Relaxed structures: Pm-3m BaMoO3(100) on P6/mmm ZrB2(0001)

5 cells of BaMoO3(100) on 9 of ZrB2(0001), with [011] along [1-100]; the film is strained by −0.1% and −3.8% in the plane and +1.7% along its normal. The learned potential PET-MAD placed the film on the substrate, for up to three pairs of terminations. DFT then relaxed up to 6 Å on each side of the interface, with the rest of the substrate held and the rest of the film rigid, and the same atoms of each slab alone.

The interface (72 B, 15 Ba, 15 Mo, 45 O and 36 Zr atoms), relaxed in r2SCAN+rVV10:
183
Lattice="0 5.4812 0 -14.2406 -2.7406 0 0 0 38.4" pbc="T T F"
B -12.659 -1.83 6.8
B -14.238 -0.916 6.799
B -11.074 -0.916 6.799
B -7.909 -0.916 6.799
B -11.076 0.911 6.8
B -7.912 0.911 6.8
B -4.747 0.911 6.8
B -1.583 0.911 6.8
B -12.656 1.825 6.799
B -9.492 1.825 6.799
B -6.327 1.825 6.799
B -3.162 1.825 6.799
B -9.494 3.652 6.8
B -6.33 3.652 6.8
B -3.165 3.652 6.8
B -0.001 3.652 6.8
B -4.745 4.566 6.799
B -1.58 4.566 6.799
Zr -12.659 -0.002 8.434
Zr -9.494 -0.002 8.434
Zr -6.33 -0.002 8.434
Zr -3.165 -0.002 8.434
Zr -11.076 2.739 8.434
Zr -7.912 2.739 8.434
Zr -4.747 2.739 8.434
Zr -1.583 2.739 8.434
Zr -0.001 5.479 8.434
B -12.658 -1.828 10.221
B -11.076 -0.915 10.222
B -7.912 -0.915 10.222
B -11.076 0.913 10.221
B -7.911 0.913 10.221
B -4.747 0.913 10.221
B -1.582 0.913 10.221
B -12.658 1.826 10.222
B -9.494 1.826 10.222
B -6.329 1.826 10.222
B -3.165 1.826 10.222
B 0 1.826 10.222
B -9.494 3.653 10.221
B -6.329 3.653 10.221
B -3.165 3.653 10.221
B 0 3.653 10.221
B -4.747 4.566 10.222
B -1.582 4.566 10.222
Zr -12.658 0 11.986
Zr -9.494 0 11.986
Zr -6.329 0 11.986
Zr -3.165 0 11.986
Zr 0 0 11.986
Zr -11.076 2.741 11.986
Zr -7.911 2.741 11.986
Zr -4.747 2.741 11.986
Zr -1.582 2.741 11.986
B -12.658 -1.827 13.76
B -9.494 -1.827 13.76
B -11.076 -0.913 13.76
B -7.911 -0.913 13.76
B -4.747 -0.913 13.76
B -11.076 0.914 13.76
B -7.911 0.914 13.76
B -4.747 0.914 13.76
B -1.582 0.913 13.76
B -12.658 1.827 13.76
B -9.494 1.827 13.76
B -6.329 1.827 13.76
B -3.165 1.827 13.76
B 0 1.827 13.76
B -6.329 3.654 13.76
B -3.165 3.654 13.76
B 0 3.654 13.76
B -1.582 4.568 13.76
Zr -14.239 -2.74 15.524
Zr -12.66 0.003 15.516
Zr -9.496 0.003 15.52
Zr -6.332 -0.006 15.52
Zr -3.168 0.002 15.524
Zr -11.074 2.747 15.522
Zr -7.91 2.736 15.52
Zr -4.745 2.739 15.518
Zr -1.583 2.742 15.51
B -12.659 -1.826 17.314
B -9.488 -1.815 17.306
B -11.079 -0.891 17.308
B -7.921 -0.932 17.3
B -4.747 -0.909 17.317
B -11.083 0.94 17.288
B -7.911 0.892 17.311
B -4.757 0.912 17.317
B -1.578 0.918 17.305
B -12.649 1.831 17.319
B -9.497 1.846 17.316
B -6.322 1.801 17.288
B -3.162 1.841 17.299
B -0.001 1.813 17.276
B -6.329 3.63 17.306
B -0.003 3.644 17.295
B -3.165 3.672 17.279
B -1.591 4.567 17.307
Zr -0.011 5.451 19.045
Zr -6.402 -0.074 19.085
Zr -12.7 -0.01 19.052
Zr -3.156 0.039 19.061
Zr -9.574 0.059 19.057
Zr -7.826 2.67 19.061
Zr -1.577 2.742 19.051
Zr -11.031 2.806 19.096
Zr -4.696 2.761 19.053
O -1.537 -0.018 20.953
O -13.016 2.63 21.081
O -4.27 0.134 21.181
Mo -0.084 1.447 21.216
Mo -3.025 4.036 21.238
Mo -8.654 -1.368 21.276
O -7.036 -0.194 21.28
O -12.795 -0.092 21.282
O -9.867 0.158 21.291
Mo -11.433 1.302 21.28
Mo -5.876 1.417 21.283
O -7.46 2.56 21.285
O -1.568 2.726 21.279
O -4.558 2.847 21.287
O -10.272 2.92 21.284
Ba -2.966 1.365 23.35
Ba -0.119 4.118 23.328
Ba -11.518 -1.376 23.402
Ba -8.665 1.371 23.438
Ba -5.811 4.115 23.414
O -8.662 -1.376 23.507
O -5.809 1.335 23.504
O -0.133 1.308 23.487
O -11.533 1.415 23.499
O -2.947 4.171 23.492
Mo -8.666 -1.37 25.507
O -12.949 0.006 25.481
O -10.099 -0.006 25.494
O -7.244 0.005 25.509
O -4.39 -0.004 25.505
O -1.544 0.001 25.509
Mo -11.521 1.373 25.5
Mo -5.811 1.368 25.503
Mo -0.125 1.369 25.491
O -12.941 2.744 25.505
O -10.089 2.736 25.508
O -7.233 2.746 25.5
O -4.381 2.735 25.484
O -1.542 2.742 25.476
Mo -2.961 4.113 25.494
Ba -11.515 -1.37 27.533
O -8.664 -1.369 27.525
O -11.512 1.371 27.525
Ba -8.667 1.37 27.533
O -5.816 1.371 27.525
Ba -2.971 1.37 27.533
O -0.12 1.371 27.525
Ba -5.819 4.111 27.533
O -2.968 4.112 27.525
Ba -0.123 4.111 27.533
Mo -8.665 -1.371 29.591
O -12.937 -0.001 29.61
O -10.089 0 29.609
O -7.241 -0.001 29.61
O -4.392 0 29.609
O -1.544 -0.001 29.61
Mo -11.513 1.37 29.591
Mo -5.817 1.37 29.591
Mo -0.121 1.37 29.591
O -12.937 2.74 29.609
O -10.089 2.739 29.61
O -7.24 2.74 29.609
O -4.393 2.739 29.61
O -1.544 2.74 29.609
Mo -2.969 4.11 29.591
Ba -11.51 -1.369 31.588
O -8.665 -1.373 31.639
O -11.514 1.368 31.639
Ba -8.662 1.371 31.588
O -5.817 1.368 31.639
Ba -2.966 1.371 31.588
O -0.121 1.368 31.639
Ba -5.814 4.112 31.588
O -2.969 4.109 31.639
Ba -0.118 4.112 31.588

The strained slab of Pm-3m BaMoO3(100) alone (15 Ba, 15 Mo and 45 O atoms), relaxed in r2SCAN+rVV10:
75
Lattice="0 5.4812 0 -14.2406 -2.7406 0 0 0 24" pbc="T T F"
O -12.95 0.002 6.923
O -10.101 0.002 6.923
O -7.253 0.002 6.923
O -4.405 0.002 6.922
O -1.557 0.002 6.923
O -12.95 2.743 6.923
O -10.102 2.743 6.923
O -7.253 2.743 6.923
O -4.405 2.743 6.923
O -1.557 2.743 6.923
Mo -8.678 -1.368 7.011
Mo -11.525 1.373 7.011
Mo -5.829 1.373 7.011
Mo -0.133 1.373 7.011
Mo -2.981 4.113 7.011
Ba -11.526 -1.368 8.903
Ba -8.677 1.373 8.904
Ba -2.981 1.373 8.903
Ba -5.83 4.113 8.903
Ba -0.133 4.113 8.903
O -8.677 -1.368 8.977
O -11.525 1.373 8.977
O -5.829 1.373 8.977
O -0.133 1.373 8.977
O -2.981 4.113 8.977
Mo -8.678 -1.368 11.01
O -12.95 0.002 10.993
O -10.102 0.002 10.993
O -7.254 0.002 10.993
O -4.405 0.002 10.993
O -1.557 0.002 10.993
Mo -11.526 1.373 11.01
Mo -5.83 1.373 11.01
Mo -0.133 1.373 11.01
O -12.95 2.743 10.993
O -10.102 2.743 10.993
O -7.254 2.743 10.993
O -4.405 2.743 10.993
O -1.557 2.743 10.993
Mo -2.982 4.113 11.01
Ba -11.528 -1.368 13.013
O -8.677 -1.367 13.005
O -11.525 1.373 13.005
Ba -8.68 1.372 13.013
O -5.829 1.373 13.005
Ba -2.983 1.372 13.013
O -0.132 1.373 13.005
Ba -5.832 4.113 13.013
O -2.981 4.114 13.005
Ba -0.135 4.113 13.013
Mo -8.678 -1.369 15.071
O -12.949 0.001 15.091
O -10.101 0.002 15.089
O -7.253 0.001 15.091
O -4.405 0.002 15.089
O -1.557 0.001 15.091
Mo -11.526 1.372 15.071
Mo -5.829 1.372 15.071
Mo -0.133 1.372 15.071
O -12.949 2.742 15.089
O -10.101 2.741 15.091
O -7.253 2.742 15.089
O -4.405 2.741 15.091
O -1.557 2.742 15.089
Mo -2.981 4.112 15.071
Ba -11.523 -1.367 17.069
O -8.678 -1.371 17.119
O -11.526 1.37 17.119
Ba -8.674 1.373 17.069
O -5.83 1.37 17.119
Ba -2.978 1.373 17.069
O -0.134 1.37 17.119
Ba -5.826 4.114 17.069
O -2.982 4.111 17.119
Ba -0.13 4.114 17.069

The interface (72 B, 15 Ba, 15 Mo, 45 O and 36 Zr atoms), relaxed in r2SCAN+rVV10:
183
Lattice="0 5.4812 0 -14.2406 -2.7406 0 0 0 40.32" pbc="T T F"
Zr -12.661 0.001 7.309
Zr -9.497 0.001 7.309
Zr -6.332 0 7.309
Zr -3.167 0.001 7.309
Zr -0.003 0.001 7.309
Zr -11.079 2.741 7.309
Zr -7.914 2.741 7.309
Zr -4.75 2.741 7.309
Zr -1.585 2.741 7.309
B -12.66 -1.829 9.013
B -11.078 -0.916 9.013
B -7.913 -0.916 9.013
B -11.078 0.912 9.013
B -7.913 0.912 9.013
B -4.748 0.912 9.013
B -1.584 0.912 9.013
B -12.66 1.824 9.013
B -9.496 1.824 9.013
B -6.331 1.824 9.013
B -3.167 1.824 9.013
B -0.002 1.824 9.013
B -9.495 3.652 9.013
B -6.331 3.652 9.013
B -3.166 3.652 9.013
B -0.002 3.652 9.013
B -4.749 4.565 9.013
B -1.584 4.565 9.013
Zr -12.66 -0.001 10.822
Zr -9.495 -0.001 10.822
Zr -6.331 -0.001 10.822
Zr -3.166 -0.001 10.822
Zr -11.078 2.74 10.822
Zr -7.913 2.74 10.822
Zr -4.749 2.74 10.822
Zr -1.584 2.74 10.822
Zr -0.002 5.48 10.822
B -12.658 -1.827 12.578
B -9.494 -1.827 12.578
B -11.076 -0.913 12.578
B -7.911 -0.913 12.578
B -4.747 -0.913 12.578
B -11.076 0.914 12.578
B -7.911 0.914 12.578
B -4.747 0.914 12.578
B -1.582 0.913 12.578
B -12.658 1.827 12.578
B -9.494 1.827 12.578
B -6.329 1.827 12.578
B -3.165 1.827 12.578
B 0 1.827 12.578
B -6.329 3.654 12.578
B -3.165 3.654 12.578
B 0 3.654 12.578
B -1.582 4.568 12.578
Zr -12.658 0 14.352
Zr -9.494 0 14.352
Zr -6.329 0 14.352
Zr -3.165 0 14.352
Zr 0 0 14.352
Zr -11.076 2.741 14.352
Zr -7.911 2.741 14.352
Zr -4.747 2.741 14.352
Zr -1.582 2.741 14.352
B -12.659 -1.833 16.109
B -11.077 -0.915 16.127
B -7.917 -0.917 16.128
B -14.238 0.911 16.11
B -11.076 0.911 16.126
B -7.916 0.91 16.125
B -4.748 0.908 16.119
B -1.585 0.913 16.111
B -12.658 1.829 16.107
B -9.49 1.824 16.128
B -6.332 1.824 16.121
B -3.166 1.822 16.114
B 0 1.827 16.11
B -6.329 3.644 16.12
B -9.491 3.651 16.127
B -3.167 3.651 16.122
B -4.748 4.56 16.118
B -1.585 4.565 16.114
Zr -12.672 -0.006 17.89
Zr -9.502 -0.001 17.938
Zr -6.336 -0.014 17.864
Zr -3.149 0.003 17.895
Zr -14.237 2.735 17.852
Zr -11.062 2.739 17.874
Zr -7.919 2.733 17.91
Zr -4.749 2.715 17.889
Zr -1.594 2.733 17.886
B -12.63 -1.848 19.596
B -12.665 1.834 19.582
B -0.041 1.835 19.634
B -3.145 3.645 19.587
B -4.713 4.533 19.592
B -1.585 4.566 19.619
B -11.115 -0.9 19.695
B -7.896 -0.891 19.72
B -11.125 0.899 19.671
B -7.921 0.905 19.657
B -4.746 0.858 19.686
B -1.578 0.894 19.65
B -9.508 1.834 19.659
B -6.336 1.766 19.713
B -3.155 1.817 19.665
B -9.506 3.635 19.676
B -6.296 3.659 19.685
B -0.036 3.699 19.655
Mo -12.789 -0.029 21.042
Mo -6.314 -0.031 21.111
Mo -14.053 -2.509 21.44
Mo -3.623 2.981 21.705
Mo -9.241 2.851 21.838
O -4.834 4.197 22.344
O -1.256 0.595 22.357
O -13.213 1.42 22.426
O -4.216 1.511 22.512
O -7.663 3.286 22.469
O -2.156 3.405 22.536
O -12.958 -1.365 22.581
O -10.269 -1.446 22.618
O -9.901 1.396 22.592
O -6.959 0.564 22.668
Ba -3.118 -0.146 24.274
Ba -11.681 2.546 24.343
Ba -5.993 2.482 24.305
Ba -0.29 2.56 24.32
Ba -8.761 -0.2 24.387
O -5.868 -0.272 25.041
O -11.668 -0.177 25.021
O -8.801 2.533 25.032
O -3.135 2.556 25.027
O -0.282 5.265 25.011
Mo -11.656 -0.212 26.843
O -13.082 -1.583 26.907
O -10.236 -1.585 26.919
Mo -5.945 -0.223 26.858
O -7.372 1.148 26.903
O -13.084 1.159 26.926
O -10.227 1.155 26.928
O -4.528 1.155 26.93
O -1.69 1.159 26.913
Mo -8.807 2.526 26.858
Mo -3.114 2.532 26.859
O -7.378 3.896 26.925
O -1.684 3.896 26.925
Mo -0.267 5.268 26.85
O -4.526 3.891 26.973
O -11.651 -0.214 28.901
Ba -8.806 -0.215 28.908
O -5.955 -0.214 28.901
Ba -3.11 -0.215 28.908
Ba -11.654 2.525 28.908
O -8.803 2.526 28.901
Ba -5.958 2.525 28.908
O -3.107 2.526 28.901
Ba -0.262 2.525 28.908
O -0.259 5.267 28.901
O -13.076 -1.587 30.986
O -10.228 -1.586 30.985
Mo -11.652 -0.216 30.966
Mo -5.956 -0.216 30.966
O -13.076 1.155 30.985
O -10.228 1.154 30.986
O -7.38 1.155 30.985
O -4.532 1.154 30.986
O -1.683 1.155 30.985
Mo -8.804 2.525 30.966
Mo -3.108 2.525 30.966
O -7.38 3.895 30.986
O -4.531 3.895 30.985
O -1.683 3.895 30.986
Mo -0.26 5.265 30.966
O -11.653 -0.218 33.015
Ba -8.801 -0.214 32.964
O -5.956 -0.217 33.015
Ba -3.105 -0.214 32.964
Ba -11.649 2.526 32.964
O -8.805 2.523 33.015
Ba -5.953 2.526 32.964
O -3.108 2.523 33.015
Ba -0.257 2.526 32.964
O -0.26 5.264 33.015
